Relaxed crystal structures

HoCuPH (P4/nmm), relaxed in r2SCAN:
{"group": "P4/nmm", "origin": 2, "cell": {"a": 3.728, "c": 7.799}, "sites": [["Ho", "2c", 0.25, 0.25, 0.3279], ["Cu", "2a", 0.75, 0.25, 0], ["P", "2c", 0.25, 0.25, 0.8087], ["H", "2b", 0.75, 0.25, 0.5]]}

HoMgSiH (P4/nmm), relaxed in r2SCAN:
{"group": "P4/nmm", "origin": 2, "cell": {"a": 4.087, "c": 7.752}, "sites": [["Ho", "2c", 0.25, 0.25, 0.3701], ["Mg", "2a", 0.75, 0.25, 0], ["Si", "2c", 0.25, 0.25, 0.7744], ["H", "2b", 0.75, 0.25, 0.5]]}

HoCuAsH (P4/nmm), relaxed in r2SCAN:
{"group": "P4/nmm", "origin": 2, "cell": {"a": 3.825, "c": 7.87}, "sites": [["Ho", "2c", 0.25, 0.25, 0.3345], ["Cu", "2a", 0.75, 0.25, 0], ["As", "2c", 0.25, 0.25, 0.7997], ["H", "2b", 0.75, 0.25, 0.5]]}

HoZnCH (P4/nmm), relaxed in r2SCAN:
{"group": "P4/nmm", "origin": 2, "cell": {"a": 3.457, "c": 7.753}, "sites": [["Ho", "2c", 0.25, 0.25, 0.3145], ["Zn", "2a", 0.75, 0.25, 0], ["C", "2c", 0.25, 0.25, 0.8195], ["H", "2b", 0.75, 0.25, 0.5]]}

HoZnSiH (P4/nmm), relaxed in r2SCAN:
{"group": "P4/nmm", "origin": 2, "cell": {"a": 3.958, "c": 7.355}, "sites": [["Ho", "2c", 0.25, 0.25, 0.3504], ["Zn", "2a", 0.75, 0.25, 0], ["Si", "2c", 0.25, 0.25, 0.7896], ["H", "2b", 0.75, 0.25, 0.5]]}

HoCuPF (P4/nmm), relaxed in r2SCAN:
{"group": "P4/nmm", "origin": 2, "cell": {"a": 3.716, "c": 8.295}, "sites": [["Ho", "2c", 0.25, 0.25, 0.315], ["Cu", "2a", 0.75, 0.25, 0], ["P", "2c", 0.25, 0.25, 0.819], ["F", "2b", 0.75, 0.25, 0.5]]}

HoCuAsF (P4/nmm), relaxed in r2SCAN:
{"group": "P4/nmm", "origin": 2, "cell": {"a": 3.797, "c": 8.462}, "sites": [["Ho", "2c", 0.25, 0.25, 0.3205], ["Cu", "2a", 0.75, 0.25, 0], ["As", "2c", 0.25, 0.25, 0.8114], ["F", "2b", 0.75, 0.25, 0.5]]}

HoPdHS (P4/nmm), relaxed in r2SCAN:
{"group": "P4/nmm", "origin": 2, "cell": {"a": 3.801, "c": 7.986}, "sites": [["Ho", "2c", 0.25, 0.25, 0.3254], ["Pd", "2a", 0.75, 0.25, 0], ["S", "2c", 0.25, 0.25, 0.773], ["H", "2b", 0.75, 0.25, 0.5]]}

HoZnSbO (P4/nmm), relaxed in r2SCAN:
{"group": "P4/nmm", "origin": 2, "cell": {"a": 4.044, "c": 9.418}, "sites": [["Ho", "2c", 0.25, 0.25, 0.3927], ["Zn", "2a", 0.75, 0.25, 0], ["Sb", "2c", 0.25, 0.25, 0.8108], ["O", "2b", 0.75, 0.25, 0.5]]}

HoZnBiO (P4/nmm), relaxed in r2SCAN:
{"group": "P4/nmm", "origin": 2, "cell": {"a": 4.083, "c": 9.617}, "sites": [["Ho", "2c", 0.25, 0.25, 0.3967], ["Zn", "2a", 0.75, 0.25, 0], ["Bi", "2c", 0.25, 0.25, 0.8053], ["O", "2b", 0.75, 0.25, 0.5]]}

HoBeSiH (P4/nmm), relaxed in r2SCAN:
{"group": "P4/nmm", "origin": 2, "cell": {"a": 3.825, "c": 7.119}, "sites": [["Ho", "2c", 0.25, 0.25, 0.3313], ["Be", "2a", 0.75, 0.25, 0], ["Si", "2c", 0.25, 0.25, 0.8199], ["H", "2b", 0.75, 0.25, 0.5]]}

HoAgPF (P4/nmm), relaxed in r2SCAN:
{"group": "P4/nmm", "origin": 2, "cell": {"a": 3.824, "c": 8.873}, "sites": [["Ho", "2c", 0.25, 0.25, 0.33], ["Ag", "2a", 0.75, 0.25, 0], ["P", "2c", 0.25, 0.25, 0.7864], ["F", "2b", 0.75, 0.25, 0.5]]}

HoAlSiO (P4/nmm), relaxed in r2SCAN:
{"group": "P4/nmm", "origin": 2, "cell": {"a": 3.928, "c": 8.906}, "sites": [["Ho", "2c", 0.25, 0.25, 0.3812], ["Al", "2a", 0.75, 0.25, 0], ["Si", "2c", 0.25, 0.25, 0.8243], ["O", "2b", 0.75, 0.25, 0.5]]}

HoAlGeO (P4/nmm), relaxed in r2SCAN:
{"group": "P4/nmm", "origin": 2, "cell": {"a": 3.949, "c": 8.945}, "sites": [["Ho", "2c", 0.25, 0.25, 0.3828], ["Al", "2a", 0.75, 0.25, 0], ["Ge", "2c", 0.25, 0.25, 0.8199], ["O", "2b", 0.75, 0.25, 0.5]]}

HoAlSiO (P4/nmm), relaxed in PBEsol:
{"group": "P4/nmm", "origin": 2, "cell": {"a": 3.915, "c": 8.747}, "sites": [["Ho", "2c", 0.25, 0.25, 0.3796], ["Al", "2a", 0.75, 0.25, 0], ["Si", "2c", 0.25, 0.25, 0.8189], ["O", "2b", 0.75, 0.25, 0.5]]}
